Relaxed structures: Fm-3m Ir(111) on R-3m Sb2Te3(0001)

7 cells of Ir(111) on 3 of Sb2Te3(0001), with [2-31] along [10-10]; the film is strained by +3.4% and +3.4% in the plane and −1.5% along its normal. The learned potential PET-MAD placed the film on the substrate, for up to three pairs of terminations. DFT then relaxed up to 6 Å on each side of the interface, with the rest of the substrate held and the rest of the film rigid, and the same atoms of each slab alone.

The strained slab of Fm-3m Ir(111) alone (Ir42), relaxed in r2SCAN+rVV10:
42
Lattice="0 7.4168 0 -6.4231 -3.7084 0 0 0 24" pbc="T T F"
Ir -4.902 -1.759 6.638
Ir -2.149 -1.229 6.638
Ir -3.985 0.89 6.638
Ir -1.232 1.42 6.638
Ir -5.82 3.009 6.637
Ir -3.067 3.539 6.638
Ir -0.314 4.069 6.638
Ir -3.676 -0.695 8.751
Ir -0.923 -0.166 8.751
Ir -5.511 1.424 8.751
Ir -2.759 1.953 8.751
Ir -0.006 2.483 8.751
Ir -4.594 4.072 8.751
Ir -1.841 4.602 8.751
Ir -6.127 -2.814 10.913
Ir -5.21 -0.165 10.913
Ir -2.457 0.364 10.913
Ir -4.292 2.483 10.913
Ir -1.539 3.013 10.913
Ir -3.374 5.132 10.913
Ir -0.622 5.662 10.913
Ir -4.901 -1.756 13.104
Ir -2.148 -1.226 13.104
Ir -3.984 0.893 13.104
Ir -1.231 1.423 13.104
Ir -5.819 3.012 13.104
Ir -3.066 3.542 13.104
Ir -0.313 4.071 13.104
Ir -3.678 -0.698 15.277
Ir -0.925 -0.168 15.277
Ir -5.513 1.421 15.277
Ir -2.76 1.951 15.277
Ir -0.007 2.48 15.277
Ir -4.595 4.07 15.277
Ir -1.842 4.599 15.277
Ir -6.125 -2.82 17.387
Ir -5.207 -0.171 17.387
Ir -2.455 0.359 17.387
Ir -4.29 2.478 17.387
Ir -1.537 3.008 17.387
Ir -3.372 5.127 17.387
Ir -0.619 5.657 17.387
